Relaxed surfaces of Te3Cd2O8 (C2)

Miller indices refer to the conventional cell with roughly a = 13.3 Å, b = 5.6 Å, c = 6.1 Å, beta = 97.2°. A slab's termination, or an adsorbate's site, needn't be the most stable one. Unless it was free, the lattice is the bulk crystal's, which may come from another functional.

A (001) slab (4 Cd, 16 O and 6 Te atoms), relaxed in r2SCAN:
26
Lattice="5.656 0 0 2.828 6.7326 0 0 0 26.1598" pbc="T T F"
O 2.932 3.525 7.065
Te 7.67 5.071 7.453
O 5.075 1.254 8.618
Cd 4.487 3.339 8.645
O 6.447 4.449 8.737
O 3.365 5.54 8.709
Te 0.599 0.585 9.883
O 3.585 3.453 10.716
Cd 7.271 4.451 10.868
O 6.1 2.393 11.007
O 7.92 6.542 11.114
Te 4.66 2.954 12.168
O 5.61 4.536 12.467
O 2.782 4.249 13.692
Te 7.488 5.831 13.992
O 5.092 2.243 15.046
O 3.272 6.392 15.153
Cd 4.443 4.334 15.292
O 6.413 5.332 15.444
Te 6.255 1.467 16.276
O 3.619 4.336 17.422
O 5.075 0.798 17.541
O 6.193 3.245 17.451
Cd 7.315 5.446 17.515
Te 4.842 3.714 18.706
O 5.76 5.26 19.094
